Relaxed structures from a DFT study of C on Si's site next to F on O's site in SiO2 (P3221)

They can include metastable forms and reference structures, such as a clean host or a free molecule. Learned potentials proposed many of the starting structures, and made any amorphous part.

A periodic cell (CFO95Si47, charge +1), relaxed in r2SCAN:
144
Lattice="-12.2978 4.2601 0 -2.4596 -12.7802 0 7.3787 4.2601 10.8319" pbc="T T T"
Si -3.573 -6.321 0.043
Si -11.01 -1.975 0.019
Si -6.062 -2.01 0.007
Si -1.177 -1.978 0.048
Si -8.532 2.259 0.033
O -12.092 -6.039 0.428
O -4.596 -10.277 0.624
O -9.546 -1.732 0.649
O -7.134 -6.036 0.684
O -2.164 -5.96 0.729
O -4.615 -1.728 0.661
O -11.994 2.511 0.651
O -7.08 2.521 0.672
O -9.654 -6.774 1.03
O -4.608 1.785 1.144
O -4.646 -6.775 1.155
O -12.01 -2.501 1.179
O -7.081 -2.503 1.16
O -2.156 -2.446 1.241
O -9.541 1.758 1.185
F -2.263 -11.112 1.314
Si -11.074 -6.518 1.709
Si -6.097 -6.545 1.816
Si -8.537 -2.255 1.8
Si -3.642 -2.262 1.835
Si -11.006 1.988 1.82
Si -6.061 1.99 1.813
Si -3.717 -10.793 1.866
Si -1.156 -6.517 1.863
O -6.603 -7.941 2.442
O -11.661 -7.849 2.359
O -4.163 -3.683 2.394
O 0.766 -3.66 2.445
O -9.075 -3.648 2.412
O -6.576 0.593 2.433
O -1.725 -7.905 2.462
O -1.822 0.608 2.45
O -11.038 -5.323 2.781
O -3.587 -9.668 3.002
O -6.019 -5.44 2.991
O -8.457 -1.158 2.983
O 1.354 -1.164 2.997
O -5.999 3.083 3.002
O -1.06 -5.442 3.058
O -3.627 -1.195 3.053
Si -10.057 -4.255 3.537
Si -7.524 -8.542 3.626
Si -2.643 -8.52 3.644
Si -5.074 -4.279 3.588
Si -0.133 -4.264 3.646
Si -7.511 -0.011 3.609
Si -10.013 4.26 3.606
Si -2.695 -0.027 3.653
O -10.943 -3.095 4.22
O -5.998 -3.116 4.215
O -8.441 1.143 4.244
O -8.459 -7.393 4.258
O -3.587 -7.396 4.313
O -1.086 -3.122 4.267
O -3.617 1.119 4.308
O 1.362 1.123 4.293
O -9.178 -4.945 4.699
O -8.979 3.661 4.696
O -1.687 -9.148 4.781
O -4.123 -4.862 4.757
O 0.834 -4.849 4.804
O -6.584 -0.623 4.787
O -1.686 -0.606 4.772
O -4.124 3.649 4.798
Si -8.57 -6.26 5.403
Si 1.318 -6.261 5.417
Si -3.636 -6.238 5.441
Si -6.053 -2.018 5.393
Si -1.13 -1.979 5.404
Si -8.495 2.279 5.389
Si -3.603 2.27 5.441
Si 1.308 2.263 5.441
O 0.342 -1.736 6.006
O -2.116 2.504 6.017
O -2.172 -6.011 6.075
O -7.129 -5.933 6.064
O -9.521 -1.794 6.087
O -4.596 -1.786 6.052
O -7.037 2.475 6.058
O 2.778 2.516 6.052
O 0.299 -6.771 6.561
O -4.662 -6.65 6.627
O -7.043 -2.555 6.558
O -2.103 -2.45 6.609
O 2.796 -2.443 6.568
O 0.328 1.779 6.63
O -7.078 6.009 6.59
O -4.563 1.805 6.656
Si -1.152 -6.523 7.218
Si -6.131 -6.405 7.245
Si -8.497 -2.329 7.212
Si -3.571 -2.227 7.213
Si 1.318 -2.247 7.185
Si -6.042 2.026 7.246
Si -1.15 2.025 7.22
Si 3.76 1.995 7.227
O 0.81 -3.646 7.811
O -1.699 0.645 7.848
O 3.225 0.603 7.837
O -1.68 -7.902 7.862
O -9.031 -3.699 7.861
O -4.042 -3.62 7.895
O -6.517 0.616 7.908
O -4.183 5.012 7.931
O 3.965 -5.504 8.419
O -1.065 -5.404 8.382
O -6.054 -5.233 8.394
O -3.572 -1.115 8.394
O 1.336 -1.147 8.367
O -1.125 3.148 8.382
O 3.828 3.097 8.409
O -6.019 3.158 8.394
Si 2.307 -8.532 9.035
Si -4.984 -4.228 9.03
Si -0.121 -4.249 8.99
Si -7.407 -0.098 9.028
Si -2.617 0.039 9.021
Si 2.322 -0.045 9.009
Si -0.157 4.267 9.027
Si -5.103 4.308 9.062
O 1.385 -7.352 9.636
O -1.061 -3.095 9.616
O -5.84 -2.88 9.644
O 1.43 1.089 9.722
O -3.568 1.153 9.691
O -6.071 5.407 9.732
O -1.073 5.432 9.678
O 4.03 -3.329 9.881
O -6.289 -0.771 10.143
O 3.296 -0.767 10.075
O -4.163 -4.856 10.247
O 0.817 -4.847 10.166
O -1.676 -0.595 10.17
O 0.777 3.615 10.169
O -4.155 3.665 10.202
O 5.693 3.666 10.225
C -5.605 -1.833 10.352
Si 1.313 -6.241 10.807
Si -1.168 -1.993 10.787

A periodic cell (CFO95Si47, net moment 1 μB), relaxed in r2SCAN:
144
Lattice="-12.2978 4.2601 0 -2.4596 -12.7802 0 7.3787 4.2601 10.8319" pbc="T T T"
Si -8.497 -6.276 0.006
Si -3.583 -6.285 0.011
Si -10.957 -1.967 0.015
Si -6.063 -1.996 0.011
Si -8.546 2.281 0.011
O -4.662 -10.261 0.641
O -7.012 -6.063 0.598
O -2.112 -6.028 0.616
O -9.488 -1.745 0.641
O -4.602 -1.736 0.64
O -11.984 2.506 0.638
F -11.789 -5.986 0.69
O -7.093 2.536 0.663
O -2.202 -11.138 0.86
O -9.431 -6.809 1.218
O -4.564 -6.764 1.204
O -7.047 -2.514 1.186
O -2.146 -2.492 1.162
O -11.949 -2.444 1.197
O -9.533 1.733 1.167
O -4.645 1.758 1.166
Si -3.582 -10.821 1.698
Si -10.889 -6.558 1.849
Si -6.042 -6.531 1.805
Si -1.126 -6.491 1.809
Si -8.512 -2.268 1.816
Si -3.603 -2.244 1.805
Si -10.989 1.999 1.806
Si -6.092 2.02 1.823
O -11.494 -7.926 2.43
O -4.134 -3.625 2.443
O -1.625 0.597 2.409
O -6.565 -7.906 2.468
O -1.623 -7.868 2.466
O -9.056 -3.648 2.453
O 0.771 -3.634 2.452
O -6.614 0.637 2.464
O -3.379 -9.732 2.868
O -6.017 -5.386 2.945
O -10.869 -5.461 3.024
O -1.125 -5.358 2.959
O -8.454 -1.158 2.986
O 1.394 -1.15 2.977
O -3.529 -1.122 2.964
O -6.004 3.137 2.989
Si -7.518 -8.504 3.631
Si -2.558 -8.547 3.585
Si -9.983 -4.259 3.628
Si -5.06 -4.265 3.601
Si -0.175 -4.236 3.613
Si -7.532 -0.005 3.628
Si -2.581 0.024 3.588
Si -9.957 4.246 3.614
O -3.567 -7.466 4.248
O -10.987 -3.14 4.211
O -3.51 1.19 4.203
O -8.442 -7.337 4.255
O -5.982 -3.13 4.279
O -1.101 -3.089 4.26
O -8.48 1.123 4.278
O 1.405 1.13 4.256
O -4.112 -4.929 4.727
O -1.64 -9.147 4.771
O 0.75 -4.883 4.769
O -9.049 -4.836 4.816
O -6.586 -0.622 4.784
O -1.684 -0.589 4.785
O -9.01 3.635 4.775
O -4.151 3.65 4.814
Si -3.612 -6.312 5.387
Si 1.277 -6.279 5.375
Si -8.517 -6.23 5.433
Si -6.067 -2.004 5.433
Si -1.177 -1.979 5.432
Si -8.53 2.243 5.441
Si -3.611 2.253 5.419
Si 1.328 2.25 5.42
O -9.526 -1.824 5.938
O -2.14 -6.084 6.008
O -7.058 -5.984 6.071
O -4.62 -1.745 6.087
O 0.283 -1.737 6.07
O -7.079 2.426 6.116
O -2.156 2.481 6.072
O 2.786 2.484 6.065
O 0.321 -6.763 6.585
O -4.606 -6.739 6.588
O -7.079 -2.502 6.593
O -2.176 -2.497 6.593
O 2.741 -2.491 6.59
O -4.61 1.701 6.567
O 0.316 1.766 6.583
O -7.052 6.02 6.593
Si -6.061 -6.487 7.241
Si -1.152 -6.537 7.203
Si -8.571 -2.265 7.158
Si 1.283 -2.251 7.229
Si -1.14 2.003 7.236
Si 3.782 1.984 7.233
Si -3.625 -2.237 7.262
Si -6.046 1.945 7.264
O 3.216 -7.888 7.85
O -1.652 -7.914 7.874
O -4.181 -3.589 7.938
O 0.762 -3.64 7.855
O -1.629 0.624 7.912
O 3.259 0.597 7.869
O -4.122 4.903 7.868
O -6.527 0.573 7.974
O 3.707 -5.322 8.234
O -1.123 -5.393 8.346
O -6.019 -5.373 8.414
O -3.525 -1.107 8.403
O 1.359 -1.14 8.4
O -5.953 3.097 8.393
O -1.088 3.14 8.384
O 3.836 3.101 8.398
Si 2.303 -8.519 9.026
Si -0.184 -4.262 9.005
Si -7.58 -0.085 9.013
Si 2.319 -0.013 9.036
Si -5.045 4.266 9.03
Si -0.147 4.274 9.036
Si -5.124 -4.21 9.095
Si -2.585 0.014 9.065
O -1.113 -3.111 9.649
O 1.351 -7.392 9.674
O 3.861 -3.177 9.714
O -6.036 -3.054 9.734
O 1.399 1.143 9.682
O -3.522 1.166 9.692
O -6.003 5.397 9.669
O -1.068 5.443 9.66
O -6.786 -0.959 10.15
O -4.187 -4.851 10.244
O 0.736 -4.889 10.176
O 3.255 -0.656 10.185
O -1.674 -0.622 10.244
O 0.767 3.641 10.21
O 5.716 3.648 10.178
O -4.096 3.675 10.198
C -6.956 -2.306 10.366
Si 1.266 -6.264 10.826
Si 6.234 2.264 10.827

A periodic cell (CFO95Si47, charge -1), relaxed in r2SCAN:
144
Lattice="-12.2978 4.2601 0 -2.4596 -12.7802 0 7.3787 4.2601 10.8319" pbc="T T T"
Si -6.047 -10.501 0.022
Si -13.409 -6.176 0.069
Si -1.169 -2.056 0.076
Si -6.208 -2.027 0.066
O -4.561 -10.278 0.602
O -7.104 -6.067 0.604
O -2.216 -5.939 0.635
O -7.052 2.47 0.645
O -9.626 -1.8 0.674
O -4.726 -1.825 0.666
O -12.011 -5.819 0.791
O -12.028 2.355 0.782
O -9.592 -6.767 1.038
O -12.132 -2.586 0.97
O -4.65 -6.773 1.131
O -9.521 1.67 1.085
O -2.13 -11 1.198
O -7.217 -2.528 1.232
O -2.23 -2.521 1.197
O -4.564 1.933 1.26
Si -1.213 -6.565 1.747
Si -3.611 -10.808 1.798
Si -6.102 -6.529 1.783
Si -3.694 -2.278 1.814
Si -10.937 -6.414 1.883
Si -8.661 -2.171 1.915
Si -10.923 1.876 1.869
Si -6.051 2.112 1.856
O -1.914 -7.906 2.318
O -11.519 -7.855 2.377
O -1.698 0.569 2.378
O -6.602 -7.898 2.463
O -4.163 -3.659 2.485
O -11.335 0.489 2.585
O -6.449 0.729 2.569
O -9.291 -3.312 2.828
O -8.475 -0.873 2.842
O -1.02 -5.477 2.918
O -3.651 -1.113 2.93
O -3.622 -9.738 3.008
O -6.029 -5.413 2.95
O 1.511 -1.218 2.985
O -6.118 3.284 2.967
O -10.642 -5.487 3.136
F 0.437 -7.797 3.452
Si -2.693 -8.544 3.578
Si -7.569 -8.43 3.646
Si -5.095 -4.295 3.634
Si -2.584 -0.084 3.564
Si -7.494 0.103 3.627
Si -9.928 4.284 3.566
Si 0.08 -4.584 3.692
Si -10.345 -3.964 3.93
O 1.384 1.134 4.205
O -3.642 -7.442 4.279
O -8.4 -7.216 4.297
O -6.051 -3.17 4.278
O -3.408 1.061 4.343
O -8.413 1.252 4.281
O -0.776 -3.477 4.513
O -1.593 -0.903 4.534
O 1.044 -5.451 4.641
O -1.693 -9.143 4.699
O -4.194 3.588 4.743
O -4.117 -4.91 4.767
O -6.646 -0.648 4.776
O -8.96 3.765 4.759
O -9.299 -4.714 5.038
C 1.495 -6.621 5.317
Si -3.617 -6.301 5.427
Si -1.067 -2.163 5.391
Si -6.147 -2.036 5.423
Si -3.593 2.254 5.416
Si 1.312 2.27 5.354
Si -8.47 2.385 5.425
Si -8.627 -6.109 5.472
O -2.114 -6.168 6
O 2.746 2.528 6.048
O -7.156 -5.858 6.133
O -9.729 -1.866 6.08
O -4.678 -1.814 6.057
O 0.307 -1.695 6.093
O -7.004 2.574 6.062
O -2.16 2.604 6.066
O 0.451 -7.012 6.268
O -2.175 -2.541 6.507
O 0.298 1.76 6.502
O -4.665 -6.688 6.597
O -7.181 -2.51 6.563
O 2.816 -2.335 6.594
O -4.585 1.738 6.586
O -7.11 5.981 6.612
Si -0.938 -6.641 7.023
Si -6.125 -6.42 7.243
Si -8.653 -2.287 7.201
Si -3.617 -2.285 7.178
Si 1.343 -2.191 7.224
Si -6.042 2.003 7.227
Si -1.13 2.047 7.18
Si 3.73 2.018 7.23
O -1.471 -7.957 7.838
O 0.9 -3.61 7.823
O -6.607 0.625 7.841
O -1.66 0.651 7.785
O -4.106 -3.654 7.875
O 3.142 0.664 7.884
O -4.195 4.961 7.854
O 3.244 -7.893 7.986
O -0.84 -5.475 8.157
O 3.766 -5.35 8.301
O -3.523 -1.133 8.303
O -0.999 3.161 8.337
O 1.317 -1.119 8.425
O -5.976 3.104 8.403
O 3.824 3.109 8.421
O -6.013 -5.347 8.452
Si -0.055 -4.299 8.921
Si -2.573 -0.002 8.946
Si -7.572 0.007 8.991
Si -5.068 4.278 9.027
Si -0.038 4.292 8.976
Si 2.302 -8.555 9.108
Si -5.027 -4.228 9.073
Si 2.229 0.041 9.06
O -1.054 -3.208 9.588
O 3.82 -3.075 9.631
O -3.502 1.141 9.589
O -0.972 5.475 9.557
O 1.241 1.136 9.711
O -6.028 5.366 9.726
O 1.333 -7.457 9.79
O -5.877 -3.045 9.751
O 0.849 -4.895 10.121
O -1.625 -0.668 10.067
O -4.087 3.651 10.144
O -4.096 -4.877 10.216
O -6.653 -0.613 10.171
O 3.18 -0.577 10.208
O 0.736 3.645 10.244
O 5.721 3.596 10.252
Si -1.163 -2.062 10.741
Si 3.727 -1.971 10.812
Si -3.654 2.228 10.774
Si -1.118 6.498 10.802
